Relaxed structures: Fm-3m Al(111) on Fm-3m Na2O(111)

13 cells of Al(111) on 7 of Na2O(111), with [4-1-3] along [2-31]; the film is strained by +0.7% and +0.7% in the plane and −0.4% along its normal. The learned potential PET-MAD placed the film on the substrate, for up to three pairs of terminations. DFT then relaxed up to 6 Å on each side of the interface, with the rest of the substrate held and the rest of the film rigid, and the same atoms of each slab alone.

The interface (Al78Na84O42), relaxed in r2SCAN+rVV10:
204
Lattice="-1.9308 10.0325 0 -7.723 -6.6883 0 0 0 46.08" pbc="T T F"
Na -5.787 -3.349 7.109
Na -7.717 -0.005 7.109
Na -3.856 -0.005 7.109
Na -9.648 3.339 7.109
Na -5.787 3.339 7.109
Na -1.925 3.339 7.109
Na -3.856 6.683 7.109
O -7.718 -2.231 7.932
O -3.856 -2.231 7.932
O -5.787 1.113 7.932
O -1.926 1.113 7.932
O -7.718 4.457 7.932
O -3.856 4.457 7.932
O -1.926 7.802 7.932
Na -7.717 -4.46 8.738
Na -5.786 -1.116 8.738
Na -1.924 -1.116 8.738
Na -7.717 2.228 8.738
Na -3.855 2.228 8.738
Na -5.786 5.572 8.738
Na -1.925 5.572 8.738
Na -7.723 -2.232 10.315
Na -3.862 -2.232 10.315
Na -5.792 1.112 10.315
Na -1.931 1.112 10.315
Na -7.723 4.456 10.315
Na -3.862 4.456 10.315
Na -1.931 7.8 10.315
O -7.72 -4.46 11.094
O -5.789 -1.116 11.094
O -1.928 -1.116 11.094
O -7.72 2.228 11.094
O -3.859 2.228 11.094
O -5.789 5.572 11.094
O -1.928 5.572 11.094
Na -5.792 -3.344 11.882
Na -7.723 0 11.882
Na -3.861 0 11.882
Na 0 0 11.882
Na -5.792 3.344 11.882
Na -1.931 3.344 11.882
Na -3.861 6.688 11.882
Na -7.723 -4.459 13.458
Na -5.792 -1.115 13.458
Na -1.931 -1.115 13.458
Na -7.723 2.229 13.458
Na -3.861 2.229 13.458
Na -5.792 5.574 13.458
Na -1.931 5.574 13.458
O -5.792 -3.344 14.247
O -7.723 0 14.247
O -3.861 0 14.247
O 0 0 14.247
O -5.792 3.344 14.247
O -1.931 3.344 14.247
O -3.861 6.688 14.247
Na -7.723 -2.229 15.035
Na -3.861 -2.229 15.035
Na -5.792 1.115 15.035
Na -1.931 1.115 15.035
Na -7.723 4.459 15.035
Na -3.861 4.459 15.035
Na -1.931 7.803 15.035
Na -5.792 -3.344 16.611
Na -7.723 0 16.611
Na -3.861 0 16.611
Na 0 0 16.611
Na -5.792 3.344 16.611
Na -1.931 3.344 16.611
Na -3.861 6.688 16.611
O -7.723 -2.229 17.4
O -3.861 -2.229 17.4
O -5.792 1.115 17.4
O -1.931 1.115 17.4
O -7.723 4.459 17.4
O -3.861 4.459 17.4
O -1.931 7.803 17.4
Na -7.723 -4.459 18.188
Na -5.792 -1.115 18.188
Na -1.931 -1.115 18.188
Na -7.723 2.229 18.188
Na -3.861 2.229 18.188
Na -5.792 5.574 18.188
Na -1.931 5.574 18.188
Na -7.713 -2.272 19.754
Na -3.864 -2.234 19.774
Na -5.761 1.148 19.754
Na -1.932 1.116 19.77
Na -7.719 4.462 19.775
Na -3.867 4.464 19.775
Na -1.976 7.817 19.754
O -7.715 -4.47 20.522
O -1.948 -1.115 20.521
O -3.857 2.245 20.521
O -5.794 5.575 20.541
O -5.828 -1.095 20.585
O -7.724 2.192 20.585
O -1.9 5.595 20.585
Na -7.725 0.002 21.143
Na -3.901 0.004 21.331
Na -9.638 3.312 21.332
Na -1.911 3.377 21.331
Na -5.784 -3.326 21.358
Na -5.814 3.347 21.357
Na -3.855 6.673 21.357
Na -7.723 -4.515 22.857
Na -1.987 -1.084 22.856
Na -3.814 2.265 22.854
Na -5.795 5.576 22.949
Na -5.806 -1.112 23.092
Na -7.72 2.222 23.096
Na -1.93 5.586 23.092
O -3.871 0.024 23.64
O -0.018 -0.013 23.642
O -1.912 3.343 23.641
O -5.816 -3.353 23.659
O -5.774 3.336 23.657
O -3.865 6.715 23.659
Na -3.857 -2.228 24.594
O -7.723 0.013 24.607
Na -1.934 1.119 24.571
Na -7.728 4.469 24.595
Na -3.87 4.453 24.594
Na -7.736 -2.632 24.71
Na -5.439 1.313 24.704
Na -2.281 8.019 24.706
Al -7.725 0.018 26.35
Al -6.527 -2.499 27.62
Al -2.092 -0.503 27.599
Al -4.932 -0.229 27.576
Al -0.414 1.806 27.598
Al -3.248 2.104 27.597
Al -6.13 2.308 27.61
Al -8.885 2.543 27.576
Al -1.594 4.424 27.575
Al -2.777 6.929 27.613
Al -3.686 -2.825 27.684
Al -4.476 4.625 27.68
Al -7.264 4.931 27.681
Al -6.689 -4.183 29.925
Al -5.053 -1.857 29.923
Al -7.873 -1.594 29.891
Al -0.598 0.18 29.909
Al -3.415 0.444 29.91
Al -6.26 0.684 29.89
Al -9.047 0.945 29.906
Al -1.782 2.761 29.899
Al -4.611 3.001 29.923
Al -7.441 3.25 29.911
Al -2.963 5.331 29.921
Al -4.15 7.91 29.941
Al -5.787 5.591 29.958
Al -6.832 -5.826 32.187
Al -5.198 -3.511 32.187
Al -8.02 -3.254 32.187
Al -3.565 -1.196 32.187
Al -6.386 -0.939 32.187
Al -1.931 1.119 32.187
Al -4.753 1.376 32.187
Al -7.575 1.634 32.187
Al -3.119 3.692 32.187
Al -5.941 3.949 32.187
Al -1.485 6.007 32.187
Al -4.307 6.264 32.187
Al -2.674 8.579 32.187
Al -3.713 -2.825 34.474
Al -6.535 -2.568 34.474
Al -2.079 -0.51 34.474
Al -4.901 -0.253 34.474
Al -7.723 0.004 34.474
Al -0.446 1.805 34.474
Al -3.268 2.062 34.474
Al -6.09 2.32 34.474
Al -8.911 2.577 34.474
Al -1.634 4.378 34.474
Al -4.456 4.635 34.474
Al -7.278 4.892 34.474
Al -2.822 6.95 34.474
Al -6.68 -4.198 36.757
Al -5.046 -1.883 36.757
Al -7.868 -1.626 36.757
Al -0.591 0.175 36.757
Al -3.413 0.432 36.757
Al -6.234 0.69 36.757
Al -9.056 0.947 36.757
Al -1.779 2.747 36.757
Al -4.601 3.005 36.757
Al -7.423 3.262 36.757
Al -2.967 5.32 36.757
Al -5.789 5.577 36.757
Al -4.155 7.892 36.757
Al -6.827 -5.833 39.065
Al -5.193 -3.517 39.065
Al -8.015 -3.26 39.065
Al -3.56 -1.202 39.065
Al -6.382 -0.945 39.065
Al -1.926 1.113 39.065
Al -4.748 1.37 39.065
Al -7.57 1.627 39.065
Al -3.114 3.685 39.065
Al -5.936 3.943 39.065
Al -1.48 6.001 39.065
Al -4.302 6.258 39.065
Al -2.669 8.573 39.065

The strained slab of Fm-3m Al(111) alone (Al78), relaxed in r2SCAN+rVV10:
78
Lattice="-1.9308 10.0325 0 -7.723 -6.6883 0 0 0 25.6" pbc="T T F"
Al -3.702 -2.806 7.063
Al -6.524 -2.549 7.063
Al -2.069 -0.491 7.063
Al -4.891 -0.234 7.063
Al -7.712 0.023 7.063
Al -0.435 1.824 7.063
Al -3.257 2.081 7.063
Al -6.079 2.338 7.063
Al -8.901 2.596 7.063
Al -1.623 4.396 7.063
Al -4.445 4.654 7.063
Al -7.267 4.911 7.063
Al -2.811 6.969 7.063
Al -6.685 -4.173 9.386
Al -5.051 -1.858 9.386
Al -7.873 -1.601 9.386
Al -0.596 0.2 9.386
Al -3.418 0.457 9.386
Al -6.24 0.715 9.386
Al -9.062 0.972 9.386
Al -1.784 2.773 9.386
Al -4.606 3.03 9.386
Al -7.428 3.287 9.386
Al -2.972 5.345 9.386
Al -5.794 5.602 9.386
Al -4.16 7.917 9.386
Al -6.828 -5.806 11.656
Al -5.194 -3.491 11.656
Al -8.016 -3.234 11.656
Al -3.56 -1.176 11.656
Al -6.382 -0.919 11.656
Al -1.926 1.139 11.656
Al -4.748 1.396 11.656
Al -7.57 1.654 11.656
Al -3.115 3.712 11.656
Al -5.937 3.969 11.656
Al -1.481 6.027 11.656
Al -4.303 6.284 11.656
Al -2.669 8.599 11.656
Al -3.709 -2.805 13.943
Al -6.531 -2.548 13.943
Al -2.075 -0.49 13.943
Al -4.897 -0.233 13.943
Al -7.719 0.024 13.943
Al -0.441 1.825 13.943
Al -3.263 2.082 13.943
Al -6.085 2.34 13.943
Al -8.907 2.597 13.943
Al -1.629 4.398 13.943
Al -4.451 4.655 13.943
Al -7.273 4.912 13.943
Al -2.818 6.97 13.943
Al -6.676 -4.178 16.226
Al -5.042 -1.863 16.226
Al -7.864 -1.606 16.226
Al -0.586 0.195 16.226
Al -3.408 0.452 16.226
Al -6.23 0.71 16.226
Al -9.052 0.967 16.226
Al -1.774 2.767 16.226
Al -4.596 3.025 16.226
Al -7.418 3.282 16.226
Al -2.963 5.34 16.226
Al -5.785 5.597 16.226
Al -4.151 7.912 16.226
Al -6.823 -5.813 18.534
Al -5.189 -3.497 18.534
Al -8.011 -3.24 18.534
Al -3.555 -1.182 18.534
Al -6.377 -0.925 18.534
Al -1.922 1.133 18.534
Al -4.743 1.39 18.534
Al -7.565 1.647 18.534
Al -3.11 3.705 18.534
Al -5.932 3.963 18.534
Al -1.476 6.021 18.534
Al -4.298 6.278 18.534
Al -2.664 8.593 18.534
